Relaxed structures: amorphous SiO2/HfO2 with an oxide layer of 50% In and 50% W

Each slab has the added oxide between SiO2 below and HfO2 above. Learned potentials melted, quenched and relaxed it. DFT then relaxed only its middle, for up to 12 steps.

A slab (Hf24In4O114Si24W4), relaxed in r2SCAN:
170
Lattice="10.5 0 0 0 10.5 0 0 0 30" pbc="T T F"
O 10.183 8.895 5.202
O 0.717 1.18 5.425
O 9.416 6.224 5.473
O 10.373 3.712 5.551
O 7.665 4.291 5.823
O 4.187 0.811 5.92
Si 0.645 10.102 5.897
O 5.076 3.48 5.965
Si 9.2 7.764 5.968
O 7.568 8.087 6.022
O 2.51 2.918 6.102
Si 9.216 4.729 6.127
O 2.205 9.547 6.053
Si 0.905 2.618 6.228
O 4.89 8.663 6.375
Si 3.995 2.358 6.494
O 5.842 6.102 6.532
Si 6.223 4.49 6.571
Si 3.746 9.859 6.593
Si 6.169 7.696 6.831
O 10.27 10.38 7.23
O 9.73 7.758 7.503
O 0.59 2.769 7.848
O 9.373 4.705 7.757
O 4.166 2.169 8.114
O 6.368 3.982 8.098
Si 9.988 9.17 8.244
O 3.679 10.112 8.214
O 6.127 0.39 8.395
O 6.428 7.874 8.454
Si 10.389 3.931 8.77
Si 4.596 0.791 8.877
O 0.977 9.071 8.864
Si 6.938 9.466 8.923
O 8.571 9.499 8.921
O 0.969 4.728 9.601
O 9.383 3.007 9.739
Si 5.955 4.267 9.731
O 6.122 5.865 9.997
O 1.978 7.014 10.14
Si 1.578 8.566 10.297
O 4.818 1.097 10.424
O 4.472 3.843 10.439
O 6.561 9.537 10.473
O 7.092 3.652 10.713
Si 1.34 5.713 10.824
O 2.938 9.235 10.935
Si 8.373 2.67 11.002
O 8.108 7.371 11.108
O 0.149 8.622 11.117
Si 6.065 0.378 11.244
Si 6.541 6.85 11.202
O 7.415 1.288 11.316
O 10.454 6.099 11.608
O 5.212 7.707 11.553
O 2.49 5.066 11.745
Si 9.633 7.512 11.746
Si 3.417 3.717 11.754
Si 4.162 8.891 12.051
O 2.381 2.538 12.159
O 9.306 2.829 12.292
O 5.138 10.195 12.397
O 6.714 5.868 12.554
O 4.537 3.919 13.039
In 0.492 2.053 13.174
O 9.506 7.997 13.265
O 3.401 8.414 13.361
O 0.017 0.069 13.518
W 5.997 4.768 13.771
Si 9.585 9.413 14.079
O 8.028 9.806 14.32
O 7.315 3.778 14.353
O 5.597 8.91 14.791
O 3.087 0.375 15.095
O 10.32 2.667 15.129
O 5.617 5.82 15.096
Hf 3.715 8.876 15.279
Si 7.013 9.22 15.444
O 1.891 7.859 15.493
O 9.984 6.043 15.585
O 10.031 8.887 15.581
In 9.028 4.165 15.825
W 0.384 7.409 16.302
O 7.417 7.89 16.262
O 6.865 0.024 16.444
O 4.959 2.016 16.534
O 4.075 7.279 16.657
W 3.025 0.98 16.812
O 8.011 2.355 16.816
O 2.231 2.57 16.778
In 0.003 1.783 17.018
O 1.422 0.089 17.135
O 7.692 5.142 17.086
O 1.7 5.769 17.078
O 4.208 9.923 17.127
Hf 6.182 6.594 17.153
W 6.483 1.582 17.33
O 4.516 4.999 17.387
Si 3.27 6.066 17.379
O 10.07 3.659 17.928
O 0.172 7.974 17.988
O 5.86 8.041 18.628
O 6.256 3.031 18.746
O 9.966 0.707 18.757
O 3.32 0.98 18.829
O 6.307 0.525 18.879
Hf 8.214 4.555 19.049
O 3.098 6.135 19.032
Hf 1.104 4.612 19.126
O 6.441 5.676 19.091
O 9.83 5.762 19.114
In 0.946 9.712 19.109
O 2.888 3.599 19.233
O 2.814 8.818 19.194
Hf 4.625 9.623 19.231
Hf 4.701 4.418 19.451
O 8.287 2.924 20.235
O 0.82 2.998 20.341
O 8.122 8.166 20.437
Hf 2.831 1.976 20.517
Hf 6.393 7.167 20.535
Hf 9.803 1.608 20.554
Hf 6.432 1.725 20.569
Hf 9.731 7.097 20.616
Hf 2.783 7.337 20.635
O 0.877 8.25 20.681
O 4.722 2.923 20.827
O 4.655 8.259 20.84
O 1.219 0.529 20.924
O 1.248 5.695 20.912
O 4.723 0.404 20.95
O 8.104 5.611 20.987
O 4.675 5.683 21.024
O 8.097 0.543 21.078
O 2.894 1.591 22.654
O 6.393 1.589 22.655
O 9.899 1.593 22.656
O 2.892 6.841 22.653
O 6.397 6.838 22.651
O 9.904 6.843 22.654
O 6.393 4.311 22.848
O 9.894 4.314 22.848
O 6.394 9.561 22.848
O 2.89 4.313 22.851
O 2.895 9.564 22.854
O 9.896 9.564 22.853
Hf 1.145 0.179 23.141
Hf 4.643 0.177 23.14
Hf 8.143 0.176 23.14
Hf 1.143 5.431 23.137
Hf 4.641 5.426 23.133
Hf 8.142 5.426 23.135
Hf 2.89 2.841 24.24
Hf 6.39 2.839 24.239
Hf 9.893 2.843 24.24
Hf 2.894 8.09 24.24
Hf 6.394 8.087 24.238
Hf 9.897 8.092 24.242
O 1.143 1.549 24.613
O 4.642 1.544 24.613
O 8.139 1.544 24.611
O 1.144 6.797 24.613
O 4.645 6.792 24.607
O 8.144 6.794 24.607
O 1.139 3.991 24.666
O 4.642 3.985 24.661
O 8.142 3.987 24.662
O 1.146 9.239 24.67
O 4.646 9.234 24.665
O 8.142 9.236 24.666

A slab (Hf24In4O114Si24W4), relaxed in r2SCAN:
170
Lattice="10.5 0 0 0 10.5 0 0 0 30" pbc="T T F"
O 1.71 0.561 5.289
O 2.025 3.406 5.417
O 8.828 3.955 5.728
O 2.77 6.049 5.679
O 9.518 6.581 5.669
O 4.935 7.755 5.792
O 2.35 8.626 5.797
O 10.242 9.147 5.763
Si 1.447 2 6.01
O 10.325 1.927 6.133
Si 1.227 9.735 6.133
O 7.623 1.511 6.238
Si 3.375 7.465 6.247
O 7.717 8.217 6.344
Si 2.111 4.739 6.393
Si 8.882 2.516 6.505
Si 9.522 5.212 6.512
Si 9.323 7.994 6.451
Si 6.15 8.318 6.764
O 0.576 4.932 6.891
O 5.924 9.937 6.856
Si 6.875 0.625 7.404
O 2.175 1.933 7.467
O 3.033 4.495 7.688
O 1.116 10.161 7.722
O 8.635 5.38 7.879
O 3.365 7.484 7.873
O 9.944 7.774 7.957
O 8.842 2.826 8.103
O 5.944 7.46 8.144
O 8.086 10.448 8.249
O 5.98 1.523 8.396
Si 1.67 0.915 8.62
Si 8.258 4.146 8.854
Si 4.543 7.228 8.962
O 6.67 3.954 9.078
Si 3.345 4.432 9.254
Si 5.768 2.693 9.467
O 4.239 3.117 9.536
Si 9.476 7.863 9.548
O 0.742 1.862 9.595
O 4.179 5.776 9.605
O 2.775 0.281 9.695
O 7.892 7.482 9.9
O 9.684 9.442 9.911
Si 8.393 10.382 9.855
O 2.01 4.181 10.126
O 9.015 4.308 10.215
O 5.037 8.104 10.239
O 10.406 7.062 10.642
O 7.083 9.769 10.632
Si 6.613 8.181 10.745
O 8.655 1.213 10.753
Si 1.304 2.868 10.785
O 6.273 2.225 10.903
Si 2.979 0.501 11.314
O 2.328 1.958 11.64
Si 7.569 1.885 11.759
O 0.235 3.451 11.848
Si 9.291 4.164 11.781
O 4.47 0.492 11.964
Si 9.842 7.073 12.2
O 6.559 7.843 12.302
O 2.248 9.865 12.251
O 9.058 5.637 12.359
O 9.091 8.46 12.409
O 8.215 3.169 12.473
O 7.033 0.889 12.957
O 4.94 2.89 13.109
Hf 7.522 9.293 13.363
W 5.114 1.29 13.636
O 0.216 6.897 13.607
Si 2.354 9.895 13.874
O 3.262 0.809 14.306
O 5.667 9.722 14.271
O 0.902 10.001 14.514
O 3.268 8.783 14.637
O 10.206 4.461 14.734
O 8.148 6.805 14.678
O 8.617 9.489 14.934
W 9.778 6.262 15.143
O 5.638 1.718 15.331
Si 4.731 8.977 15.397
O 5.377 7.625 15.891
O 1.228 2.276 15.977
Hf 10.229 9.554 16.081
O 10.492 7.554 16.176
O 8.853 2.701 16.282
In 6.75 6.24 16.307
In 2.934 0.989 16.433
W 0.016 3.493 16.372
O 5.637 4.548 16.706
O 1.163 4.935 16.739
O 8.807 5.404 16.677
O 4.54 10.036 16.658
In 6.781 2.722 16.766
O 1.361 10.32 17.087
O 8.818 0.037 17.308
O 10.459 3.434 18.308
O 6.32 1.367 18.352
O 3.301 1.073 18.525
O 3.435 3.714 18.476
O 6.741 6.455 18.465
O 3.423 6.247 18.611
O 10.243 8.89 18.566
O 6.991 3.807 18.674
O 7.005 9.264 18.711
Hf 5.1 4.911 18.788
Hf 1.776 5.008 18.751
O 10.481 6.073 18.794
O 3.324 9.051 18.785
Hf 5.074 10.187 18.821
In 8.685 4.978 18.867
W 8.729 10.047 19.037
Hf 1.617 10.134 19.089
O 10.279 0.754 19.261
Hf 6.816 2.349 20.133
Hf 3.411 2.385 20.119
Hf 10.488 2.467 20.223
Hf 10.414 7.445 20.194
Hf 3.405 7.565 20.168
Hf 6.852 7.579 20.154
O 5.127 3.51 20.347
O 1.668 3.563 20.278
O 5.178 8.713 20.327
O 8.149 0.691 20.439
O 8.709 3.294 20.393
O 8.695 8.664 20.413
O 1.542 8.66 20.467
O 5.055 0.915 20.55
O 1.787 1.004 20.636
O 1.719 6.17 20.599
O 5.18 6.177 20.562
O 8.554 6.187 20.619
O 3.37 2.041 22.275
O 6.87 2.048 22.28
O 10.364 2.045 22.269
O 3.378 7.289 22.27
O 6.885 7.296 22.274
O 10.369 7.291 22.265
O 3.375 4.762 22.471
O 6.874 4.769 22.477
O 10.373 4.763 22.466
O 3.377 10.014 22.462
O 6.875 10.018 22.469
O 10.371 10.017 22.459
Hf 1.622 0.629 22.748
Hf 5.125 0.632 22.761
Hf 8.623 0.636 22.754
Hf 1.624 5.875 22.752
Hf 5.125 5.88 22.759
Hf 8.627 5.884 22.756
Hf 10.375 8.545 23.849
Hf 3.37 3.291 23.862
Hf 6.872 3.298 23.867
Hf 10.37 3.292 23.858
Hf 3.376 8.543 23.853
Hf 6.88 8.546 23.859
O 1.615 1.995 24.223
O 5.118 1.998 24.236
O 8.623 2.003 24.232
O 1.624 7.248 24.218
O 5.13 7.249 24.229
O 8.634 7.252 24.231
O 1.622 4.439 24.286
O 5.119 4.441 24.291
O 8.624 4.446 24.287
O 1.626 9.69 24.273
O 5.125 9.69 24.283
O 8.628 9.696 24.28

A slab (Hf24In4O114Si24W4), relaxed in r2SCAN:
170
Lattice="10.5 0 0 0 10.5 0 0 0 30" pbc="T T F"
O 8.546 9.016 5.153
O 9.991 1.163 5.35
O 8.214 6.169 5.383
O 1.482 3.083 5.779
O 9.409 3.753 5.796
Si 7.879 7.685 5.917
Si 9.007 10.452 5.905
O 6.736 4.058 5.979
O 7.59 0.715 6.122
Si 10.462 2.546 6.139
O 2.165 5.665 6.062
O 6.249 7.796 6.072
Si 8.198 4.75 6.226
O 4.088 3.887 6.399
O 3.49 7.952 6.366
Si 2.477 4.132 6.547
O 5.176 10.099 6.588
Si 4.969 8.501 6.81
Si 5.566 3.624 7.027
Si 2.273 7.023 6.96
O 0.841 7.789 7.009
Si 6.334 0.602 7.14
O 9.816 9.944 7.23
O 5.664 2.043 7.34
O 8.616 7.689 7.354
O 10.492 2.224 7.722
Si 10.016 8.405 7.731
O 8.33 4.993 7.843
O 2.137 4.033 8.132
O 5.89 4.426 8.426
O 4.992 8.235 8.399
O 6.987 0.029 8.505
O 2.608 6.528 8.485
Si 7.31 4.896 9.107
Si 1.958 5.202 9.211
Si 0.062 1.716 9.255
O 10.057 8.251 9.304
O 9.125 1.111 9.527
O 1.239 0.638 9.596
O 0.374 5.387 9.576
Si 4.213 8.321 9.836
O 2.689 8.968 9.83
Si 7.676 0.538 9.894
O 6.997 6.175 10.072
O 8.373 4.107 10.175
O 0.245 2.932 10.305
O 2.839 4.758 10.472
O 6.805 1.662 10.628
Si 10.053 4.366 10.587
O 4.226 6.918 10.639
Si 1.66 9.966 10.641
Si 9.422 8.693 10.723
O 5.169 9.315 10.711
O 8.115 9.65 10.679
O 0.277 9.364 11.319
Si 3.714 5.639 11.521
O 8.905 7.355 11.521
Si 7.461 6.572 11.619
In 6.6 3.353 11.761
O 2.47 10.437 11.971
O 4.956 4.765 12.139
O 10.23 4.873 12.081
Si 5.589 9.002 12.239
O 6.397 7.584 12.325
O 7.413 5.228 12.565
O 2.812 6.076 12.745
O 6.441 10.216 12.845
O 4.244 8.831 13.116
In 0.874 6.11 13.258
Si 2.783 9.504 13.267
O 6.027 2.345 13.409
O 1.666 8.363 13.525
Si 6.321 0.885 13.955
In 5.832 5.473 14.138
O 2.785 10.444 14.615
O 0.012 0.006 14.679
O 7.802 0.908 14.651
O 10.11 7.033 14.705
O 9.97 2.831 14.815
O 7.482 6.738 14.88
O 1.577 4.897 14.975
O 5.342 0.361 15.117
W 9.449 1.275 15.299
O 4.736 6.966 15.28
In 0.911 8.69 15.403
O 5.401 4.186 15.629
Si 3.888 0.24 15.799
W 8.768 6.824 16.085
O 2.16 7.23 16.322
O 3.596 1.619 16.587
W 1.62 5.319 16.659
O 8.811 8.496 16.735
O 3.816 9.323 16.661
W 4.124 7.416 16.865
O 10.457 5.992 17.001
O 9.411 1.117 17.092
Hf 4.787 3.228 17.19
O 7.889 5.692 17.197
O 3.509 5.524 17.264
O 0.865 9.362 17.311
O 1.435 3.674 17.429
O 6.304 2.156 17.644
O 5.66 7.668 17.741
Hf 9.65 9.926 18.307
O 3.198 7.732 18.848
Hf 1.768 2.196 18.897
O 3.503 3.243 18.887
O 7.758 0.003 19.009
O 3.081 0.448 19.094
O 0.531 0.563 19.117
O 8.41 3.773 19.105
O 8.343 7.358 19.122
Hf 1.929 9.297 19.116
Hf 7.288 5.512 19.175
O 5.753 4.239 19.281
Hf 7.25 2.043 19.408
Hf 6.903 8.701 19.66
O 0.103 8.66 19.755
O 5.91 6.839 20.139
O 0.691 3.021 20.19
O 5.544 1.872 20.505
O 5.234 9.291 20.516
Hf 4.282 3.735 20.641
O 0.146 5.677 20.636
Hf 4.093 7.391 20.671
Hf 4.151 0.457 20.788
Hf 9.598 3.92 20.785
Hf 9.564 7.262 20.775
O 3.391 5.538 21.054
O 8.119 5.572 21.103
O 2.765 9.107 21.102
O 3.006 2.151 21.186
O 8.231 2.292 21.177
O 8.028 8.81 21.223
O 4.125 0.344 22.835
O 9.377 0.346 22.843
O 4.123 3.848 22.836
O 9.373 3.849 22.843
O 4.125 7.347 22.835
O 9.376 7.345 22.842
O 1.597 0.351 23.034
O 6.849 0.353 23.034
O 1.595 3.851 23.032
O 6.848 3.852 23.035
O 1.598 7.35 23.033
O 6.849 7.352 23.036
Hf 2.711 2.102 23.319
Hf 7.963 2.102 23.326
Hf 2.712 5.601 23.32
Hf 7.964 5.602 23.328
Hf 2.713 9.101 23.32
Hf 7.964 9.102 23.327
Hf 5.376 0.35 24.42
Hf 0.129 0.35 24.427
Hf 0.129 3.85 24.426
Hf 5.376 3.851 24.421
Hf 0.128 7.35 24.425
Hf 5.376 7.351 24.421
O 1.274 2.102 24.847
O 4.081 2.099 24.79
O 6.522 2.101 24.848
O 9.333 2.102 24.799
O 1.276 5.6 24.846
O 4.083 5.602 24.791
O 6.523 5.601 24.849
O 9.334 5.602 24.802
O 1.275 9.102 24.846
O 4.083 9.099 24.793
O 6.523 9.103 24.848
O 9.335 9.098 24.8

A slab (Hf24In4O114Si24W4), relaxed in r2SCAN:
170
Lattice="10.5 0 0 0 10.5 0 0 0 30" pbc="T T F"
O 1.194 2.421 5.231
O 9.444 0.815 5.59
O 1.853 4.984 5.613
O 3.773 2.955 5.656
O 1.628 7.661 5.708
Si 2.246 3.444 5.948
O 3.962 6.274 5.934
O 5.391 8.342 5.864
O 7.312 9.922 5.889
O 5.031 0.62 6.005
O 1.341 10.381 6.009
Si 0.433 1.247 6.052
O 9.752 8.802 6.179
Si 2.404 6.354 6.303
O 6.418 5.698 6.435
Si 0.856 8.887 6.447
Si 8.786 10.09 6.442
Si 5.823 9.786 6.478
Si 4.861 2.137 6.563
O 6.269 3.005 6.575
Si 5.295 6.881 6.578
Si 6.443 4.4 7.428
O 2.088 3.343 7.547
O 0.125 1.775 7.556
O 2.34 6.485 7.932
O 1.108 8.76 8.044
O 4.353 1.982 8.114
O 5.719 9.681 8.107
O 8.699 10.322 8.057
O 5.27 7.155 8.18
O 5.158 4.375 8.423
Si 0.986 2.712 8.536
O 7.704 4.504 8.459
Si 9.274 1.002 8.918
O 8.582 2.378 8.896
O 10.416 6.945 8.911
Si 1.553 7.498 8.946
Si 5.941 8.342 9.036
O 0.121 3.906 9.183
Si 4.825 3.029 9.293
O 7.622 7.827 9.37
Si 8.862 3.97 9.505
O 1.654 1.68 9.554
Si 9.093 7.112 9.855
O 6.118 2.565 10.148
O 9.949 0.438 10.194
O 3.609 3.087 10.343
O 8.922 5.532 10.313
O 1.866 7.903 10.44
O 5.098 8.612 10.365
O 3.735 0.39 10.64
Si 2.809 1.708 10.721
O 8.389 3.425 11.078
O 9.781 7.683 11.245
Si 4.471 9.671 11.469
Si 6.784 3.095 11.558
Si 0.794 8.155 11.711
Si 9.827 0.218 11.828
O 6.081 4.377 12.148
O 0.55 9.703 12.099
O 8.326 10.234 12.052
O 2.155 1.861 12.151
O 5.729 10.216 12.266
In 9.455 4.877 12.356
O 3.382 9.044 12.453
O 10.103 1.599 12.586
O 6.973 1.931 12.634
Si 7.057 0.326 12.934
O 0.689 3.985 12.934
O 1.473 7.36 12.915
Si 0.946 2.375 13.096
O 4.11 6.763 13.401
Si 2.975 7.846 13.527
In 4.909 4.948 13.793
O 8.715 5.934 13.812
O 7.236 0.004 14.448
O 3.385 3.894 14.509
O 1.258 2.14 14.624
O 6.536 5.199 15.029
O 2.671 8.561 14.963
Hf 1.655 4.223 15.338
O 2.061 6.163 15.546
O 10.009 4.636 15.648
W 8.222 5.459 15.595
O 10.065 9.747 15.983
In 7.836 0.96 16.114
O 9.639 1.875 16.138
In 0.982 0.733 16.296
O 5.927 1.915 16.34
O 3.11 1.218 16.374
O 8.258 7.03 16.411
W 2.086 7.715 16.621
O 7.958 4.224 16.94
O 1.49 3.412 17.137
O 0.448 7.309 17.174
Hf 9.261 8.633 17.342
W 4.538 1.47 17.395
O 1.971 9.501 17.405
Hf 9.773 3.358 17.478
O 7.676 10.003 17.506
O 3.322 7.081 17.722
O 4.703 10.324 18.089
O 3.853 2.747 18.532
O 8.496 2.368 18.729
O 0.451 1.597 18.805
O 0.117 4.486 18.942
O 5.762 5.316 19.044
O 10.357 9.106 18.956
O 6.04 1.596 19.085
O 5.623 8.018 19.053
O 8.032 8.091 19.111
Hf 6.561 9.93 19.247
Hf 1.848 3.33 19.291
O 8.122 5.3 19.393
Hf 1.657 10.007 19.511
Hf 6.918 3.497 19.561
O 2.745 5.06 19.778
W 6.77 6.7 19.831
Hf 3.735 6.766 19.754
O 2.655 8.402 20.026
O 2.659 1.218 20.139
O 8.25 10.429 20.387
Hf 9.516 1.604 20.474
Hf 4.565 1.541 20.682
Hf 9.672 5.017 20.691
Hf 9.385 8.555 20.71
O 0.481 3.246 21.038
O 8.342 3.286 20.978
O 0.047 6.847 20.987
O 5.519 10.353 20.992
O 5.587 3.226 21.057
O 5.385 6.708 21.092
O 0.302 10.282 21.078
O 7.938 6.933 21.238
O 4.327 1.561 22.773
O 9.577 1.562 22.771
O 4.326 5.064 22.771
O 9.576 5.064 22.77
O 4.325 8.561 22.77
O 9.576 8.564 22.769
O 1.605 1.555 22.967
O 6.854 1.556 22.968
O 1.604 5.053 22.967
O 6.855 5.054 22.969
O 1.604 8.555 22.967
O 6.854 8.555 22.966
Hf 0.492 3.305 23.255
Hf 5.742 3.306 23.256
Hf 0.492 6.805 23.253
Hf 5.742 6.805 23.255
Hf 0.491 10.305 23.256
Hf 5.741 10.304 23.255
Hf 3.077 1.554 24.357
Hf 8.328 1.555 24.357
Hf 3.077 5.054 24.356
Hf 8.328 5.055 24.355
Hf 3.077 8.553 24.355
Hf 8.327 8.555 24.356
O 4.372 3.309 24.728
O 9.623 3.31 24.725
O 4.372 6.809 24.728
O 9.623 6.81 24.726
O 4.373 10.306 24.727
O 9.623 10.31 24.729
O 1.931 3.304 24.782
O 7.182 3.305 24.784
O 1.932 6.803 24.779
O 7.183 6.805 24.781
O 1.932 10.304 24.781
O 7.182 10.305 24.78

A slab (Hf24In4O114Si24W4), relaxed in r2SCAN:
170
Lattice="10.5 0 0 0 10.5 0 0 0 30" pbc="T T F"
O 4.05 3.231 5.337
O 6.595 4.036 5.41
O 1.349 4.02 5.589
O 7.47 6.649 5.6
O 6.12 1.372 5.747
O 3.249 5.728 5.82
O 5.039 7.69 5.755
Si 5.555 2.891 5.922
O 9.084 4.483 6.008
O 6.96 9.418 5.957
Si 2.902 4.169 6.07
Si 7.578 5.099 6.174
Si 6.583 7.89 6.236
O 8.576 0.774 6.428
Si 0.034 3.964 6.574
Si 3.808 7.034 6.584
Si 7.029 0.372 6.683
O 2.605 8.134 6.694
O 0.534 10.145 6.926
O 0.008 2.388 6.962
Si 9.966 0.881 7.238
O 5.448 2.96 7.528
Si 1.488 8.949 7.579
O 2.979 3.756 7.661
O 6.995 5.216 7.709
O 0.316 5.029 7.765
O 6.71 7.757 7.861
O 4.504 6.445 7.958
O 0.514 7.755 8.135
O 6.599 0.377 8.307
Si 6.077 6.374 8.428
Si 4.164 3.02 8.485
O 2.411 9.719 8.665
O 9.461 0.794 8.768
Si 0.559 6.25 8.776
O 3.743 1.508 8.893
O 1.234 1.62 9.323
Si 2.526 0.641 9.487
O 1.915 6.04 9.644
O 4.648 3.823 9.822
O 9.777 6.248 9.798
Si 6.409 10.207 9.764
Si 10.277 1.4 10.02
O 6.094 6.048 9.974
O 5.045 9.283 9.966
O 7.643 9.261 10.32
O 9.568 2.761 10.492
O 7.245 3.795 10.528
Si 5.834 4.588 10.637
O 6.315 0.903 10.858
O 2.61 0.455 11.109
Si 2.277 6.351 11.217
O 3.386 7.544 11.221
O 0.039 0.484 11.349
Si 8.519 3.527 11.436
Si 9.816 6.388 11.405
Si 4.671 8.487 11.374
Si 7.517 8.476 11.741
O 6.068 7.762 11.822
O 0.816 6.787 11.855
O 9.376 4.879 11.968
O 2.812 5.091 12.035
O 8.737 7.452 11.959
Si 1.425 0.932 12.161
O 5.567 4.79 12.189
O 1.315 2.528 12.425
Hf 5.531 0.682 12.624
O 4.464 9.593 12.553
O 4.364 2.186 12.731
O 8.31 2.801 12.888
O 7.465 9.614 12.975
Hf 4.059 4.028 13.201
O 1.624 0.173 13.593
In 10.444 3.563 13.581
O 0.411 5.38 14.438
O 6.323 0.732 14.57
O 6.364 7.802 14.645
O 2.534 7.162 14.718
In 7.192 2.772 14.825
O 5.502 4.055 14.828
O 2.771 4.206 14.761
W 7.202 9.24 14.905
O 0.658 2.086 15.038
Si 1.799 0.866 15.06
O 3.291 1.355 15.348
O 9.073 3.355 15.434
W 1.928 5.702 15.365
O 8.808 8.764 15.468
Si 9.952 2.205 16.199
O 1.184 0.041 16.334
O 9.037 0.885 16.279
In 4.896 0.72 16.401
O 3.953 5.597 16.558
O 6.48 9.668 16.613
W 5.431 4.657 16.748
O 6.749 5.716 16.665
O 6.049 2.597 16.751
O 3.484 9.437 16.808
O 1.303 5.814 17.087
O 0.638 8.425 17.268
Hf 9.486 9.667 17.316
O 0.292 2.533 17.51
W 2.047 9.467 17.803
O 8.369 8.299 18.394
O 5.224 0.472 18.462
O 8.303 3.595 18.566
O 5.398 4.318 18.632
O 7.97 0.438 18.711
O 2.505 0.625 18.727
In 6.76 2.284 18.778
O 2.799 4.001 18.75
O 2.677 7.934 18.787
Hf 6.525 9.291 18.785
Hf 1.7 5.933 19.004
O 5.553 7.573 18.996
O 0.051 10.22 18.971
Hf 1.422 2.537 19.1
O 0.498 4.442 19.591
O 0.327 7.076 19.864
Hf 4.155 3.943 20.211
Hf 9.171 3.927 20.221
Hf 9.023 7.497 20.209
Hf 4.088 0.601 20.262
Hf 9.239 0.591 20.299
O 5.31 2.29 20.326
Hf 4.12 7.871 20.311
O 0 2.16 20.409
O 5.42 9.557 20.512
O 3.213 5.908 20.58
O 8.218 5.762 20.712
O 8.024 2.233 20.811
O 2.828 2.352 20.753
O 8.209 9.303 20.796
O 2.906 9.439 20.836
O 4.063 0.584 22.429
O 9.311 0.585 22.422
O 4.06 4.08 22.43
O 9.309 4.082 22.425
O 4.058 7.578 22.423
O 9.307 7.58 22.418
O 1.533 0.583 22.623
O 6.78 0.579 22.62
O 1.53 4.081 22.624
O 6.779 4.079 22.622
O 1.526 7.581 22.613
O 6.778 7.58 22.612
Hf 2.647 2.333 22.914
Hf 7.895 2.33 22.907
Hf 2.644 5.833 22.907
Hf 7.894 5.83 22.901
Hf 2.644 9.33 22.905
Hf 7.894 9.33 22.899
Hf 0.057 0.58 24.01
Hf 5.308 0.578 24.014
Hf 0.055 4.081 24.013
Hf 5.307 4.079 24.015
Hf 0.055 7.58 24.005
Hf 5.307 7.578 24.008
O 1.2 2.331 24.437
O 4.009 2.333 24.393
O 6.452 2.327 24.433
O 9.258 2.333 24.384
O 1.199 5.833 24.431
O 4.008 5.833 24.385
O 6.452 5.831 24.429
O 9.256 5.836 24.38
O 1.201 9.328 24.43
O 4.01 9.329 24.38
O 6.453 9.326 24.43
O 9.259 9.332 24.375
